Relaxed crystal structures

Nb15PbB16 (Cmm2), relaxed in r2SCAN:
{"group": "Cmm2", "cell": {"a": 6.666, "b": 12.617, "c": 8.831}, "sites": [["Nb", "2a", 0, 0, 0], ["Nb", "4c", 0.25, 0.25, 0.5002], ["Nb", "4d", 0.2473, 0, 0.4991], ["Nb", "4e", 0, 0.1266, 0.2935], ["Nb", "4e", 0, 0.2534, 0.002], ["Nb", "4e", 0, 0.3768, 0.2874], ["Nb", "8f", 0.2476, 0.1259, 0.7866], ["Pb", "2b", 0, 0.5, 0.9841], ["B", "2a", 0, 0, 0.7029], ["B", "2b", 0, 0.5, 0.6794], ["B", "4c", 0.25, 0.25, 0.2054], ["B", "4d", 0.2407, 0, 0.21], ["B", "4e", 0, 0.1254, 0.5879], ["B", "4e", 0, 0.2498, 0.7023], ["B", "4e", 0, 0.3748, 0.5844], ["B", "8f", 0.2373, 0.1281, 0.0954]]}

Nb15SiB16 (Cmm2), relaxed in r2SCAN:
{"group": "Cmm2", "cell": {"a": 6.592, "b": 12.545, "c": 8.727}, "sites": [["Nb", "2a", 0, 0, 0], ["Nb", "4c", 0.25, 0.25, 0.4982], ["Nb", "4d", 0.2482, 0, 0.4998], ["Nb", "4e", 0, 0.1257, 0.7083], ["Nb", "4e", 0, 0.2531, 0.9981], ["Nb", "4e", 0, 0.3768, 0.7127], ["Nb", "8f", 0.2461, 0.3763, 0.2064], ["Si", "2b", 0, 0.5, 0.9974], ["B", "2a", 0, 0, 0.294], ["B", "2b", 0, 0.5, 0.31], ["B", "4c", 0.25, 0.25, 0.7955], ["B", "4d", 0.2489, 0, 0.7967], ["B", "4e", 0, 0.1252, 0.4089], ["B", "4e", 0, 0.2487, 0.294], ["B", "4e", 0, 0.375, 0.4124], ["B", "8f", 0.2475, 0.1245, 0.9112]]}

Nb15CoB16 (Cmm2), relaxed in r2SCAN:
{"group": "Cmm2", "cell": {"a": 6.575, "b": 12.587, "c": 8.716}, "sites": [["Nb", "2a", 0, 0, 0], ["Nb", "4c", 0.25, 0.25, 0.4971], ["Nb", "4d", 0.2488, 0, 0.498], ["Nb", "4e", 0, 0.1245, 0.7082], ["Nb", "4e", 0, 0.2516, 0.9975], ["Nb", "4e", 0, 0.3762, 0.7091], ["Nb", "8f", 0.2478, 0.3763, 0.2042], ["Co", "2b", 0, 0.5, 0.9845], ["B", "2a", 0, 0, 0.2927], ["B", "2b", 0, 0.5, 0.3012], ["B", "4c", 0.25, 0.25, 0.7941], ["B", "4d", 0.2525, 0, 0.7962], ["B", "4e", 0, 0.1251, 0.4077], ["B", "4e", 0, 0.2495, 0.2922], ["B", "4e", 0, 0.3752, 0.4107], ["B", "8f", 0.2489, 0.3756, 0.9115]]}

Nb15OsB16 (Cmm2), relaxed in r2SCAN:
{"group": "Cmm2", "cell": {"a": 6.567, "b": 12.608, "c": 8.728}, "sites": [["Nb", "2a", 0, 0, 0], ["Nb", "4c", 0.25, 0.25, 0.4964], ["Nb", "4d", 0.2503, 0, 0.4972], ["Nb", "4e", 0, 0.1243, 0.708], ["Nb", "4e", 0, 0.2512, 0.9973], ["Nb", "4e", 0, 0.3751, 0.7069], ["Nb", "8f", 0.249, 0.3758, 0.2049], ["Os", "2b", 0, 0.5, 0.9866], ["B", "2a", 0, 0, 0.2936], ["B", "2b", 0, 0.5, 0.2982], ["B", "4c", 0.25, 0.25, 0.7941], ["B", "4d", 0.2503, 0, 0.7933], ["B", "4e", 0, 0.1251, 0.4081], ["B", "4e", 0, 0.2499, 0.293], ["B", "4e", 0, 0.3751, 0.4098], ["B", "8f", 0.2499, 0.3753, 0.9105]]}

Nb15AgB16 (Cmm2), relaxed in r2SCAN:
{"group": "Cmm2", "cell": {"a": 6.614, "b": 12.629, "c": 8.768}, "sites": [["Nb", "2a", 0, 0, 0], ["Nb", "4c", 0.25, 0.25, 0.495], ["Nb", "4d", 0.2484, 0, 0.4956], ["Nb", "4e", 0, 0.1251, 0.7045], ["Nb", "4e", 0, 0.2529, 0.9956], ["Nb", "4e", 0, 0.3766, 0.7062], ["Nb", "8f", 0.2487, 0.1247, 0.2048], ["Ag", "2b", 0, 0.5, 0.9965], ["B", "2a", 0, 0, 0.2917], ["B", "2b", 0, 0.5, 0.3046], ["B", "4c", 0.25, 0.25, 0.7909], ["B", "4d", 0.246, 0, 0.7865], ["B", "4e", 0, 0.1255, 0.4063], ["B", "4e", 0, 0.2503, 0.2903], ["B", "4e", 0, 0.3755, 0.4097], ["B", "8f", 0.2437, 0.1276, 0.9045]]}

Nb15CdB16 (Cmm2), relaxed in r2SCAN:
{"group": "Cmm2", "cell": {"a": 6.634, "b": 12.629, "c": 8.784}, "sites": [["Nb", "2a", 0, 0, 0], ["Nb", "4c", 0.25, 0.25, 0.4971], ["Nb", "4d", 0.2481, 0, 0.4977], ["Nb", "4e", 0, 0.1255, 0.7059], ["Nb", "4e", 0, 0.2526, 0.9966], ["Nb", "4e", 0, 0.3767, 0.7086], ["Nb", "8f", 0.2477, 0.1252, 0.2083], ["Cd", "2b", 0, 0.5, 0.0057], ["B", "2a", 0, 0, 0.2937], ["B", "2b", 0, 0.5, 0.3082], ["B", "4c", 0.25, 0.25, 0.7927], ["B", "4d", 0.2452, 0, 0.7894], ["B", "4e", 0, 0.1253, 0.4088], ["B", "4e", 0, 0.2501, 0.2931], ["B", "4e", 0, 0.3753, 0.4116], ["B", "8f", 0.2431, 0.1274, 0.9057]]}

Nb15MoB16 (Cmm2), relaxed in r2SCAN:
{"group": "Cmm2", "cell": {"a": 6.58, "b": 12.646, "c": 8.721}, "sites": [["Nb", "2a", 0, 0, 0], ["Nb", "4c", 0.25, 0.25, 0.4992], ["Nb", "4d", 0.25, 0, 0.4992], ["Nb", "4e", 0, 0.1246, 0.7095], ["Nb", "4e", 0, 0.2501, 0.9996], ["Nb", "4e", 0, 0.3752, 0.7096], ["Nb", "8f", 0.2493, 0.3754, 0.2079], ["Mo", "2b", 0, 0.5, 0.9972], ["B", "2a", 0, 0, 0.2957], ["B", "2b", 0, 0.5, 0.295], ["B", "4c", 0.25, 0.25, 0.7961], ["B", "4d", 0.2513, 0, 0.7973], ["B", "4e", 0, 0.1249, 0.4117], ["B", "4e", 0, 0.25, 0.2956], ["B", "4e", 0, 0.3749, 0.4122], ["B", "8f", 0.2489, 0.3755, 0.9134]]}

YNb15B16 (Cmm2), relaxed in r2SCAN:
{"group": "Cmm2", "cell": {"a": 6.643, "b": 12.71, "c": 8.84}, "sites": [["Y", "2a", 0, 0, 0], ["Nb", "2b", 0, 0.5, 0.0073], ["Nb", "4c", 0.25, 0.25, 0.5073], ["Nb", "4d", 0.2507, 0, 0.5066], ["Nb", "4e", 0, 0.1251, 0.2989], ["Nb", "4e", 0, 0.2501, 0.0083], ["Nb", "4e", 0, 0.3742, 0.3002], ["Nb", "8f", 0.2467, 0.3738, 0.7935], ["B", "2a", 0, 0, 0.7008], ["B", "2b", 0, 0.5, 0.7099], ["B", "4c", 0.25, 0.25, 0.2121], ["B", "4d", 0.2546, 0, 0.215], ["B", "4e", 0, 0.1249, 0.5924], ["B", "4e", 0, 0.2501, 0.7099], ["B", "4e", 0, 0.375, 0.5937], ["B", "8f", 0.2447, 0.3726, 0.1008]]}

TaNb15B16 (Cmm2), relaxed in r2SCAN:
{"group": "Cmm2", "cell": {"a": 6.595, "b": 12.663, "c": 8.74}, "sites": [["Ta", "2a", 0, 0, 0], ["Nb", "2b", 0, 0.5, 0.0003], ["Nb", "4c", 0.25, 0.25, 0.5002], ["Nb", "4d", 0.2499, 0, 0.5001], ["Nb", "4e", 0, 0.125, 0.7095], ["Nb", "4e", 0, 0.2499, 0.0002], ["Nb", "4e", 0, 0.375, 0.7098], ["Nb", "8f", 0.25, 0.125, 0.2095], ["B", "2a", 0, 0, 0.2955], ["B", "2b", 0, 0.5, 0.2966], ["B", "4c", 0.25, 0.25, 0.7966], ["B", "4d", 0.2497, 0, 0.7966], ["B", "4e", 0, 0.125, 0.4129], ["B", "4e", 0, 0.25, 0.2966], ["B", "4e", 0, 0.375, 0.4133], ["B", "8f", 0.2495, 0.1248, 0.9136]]}
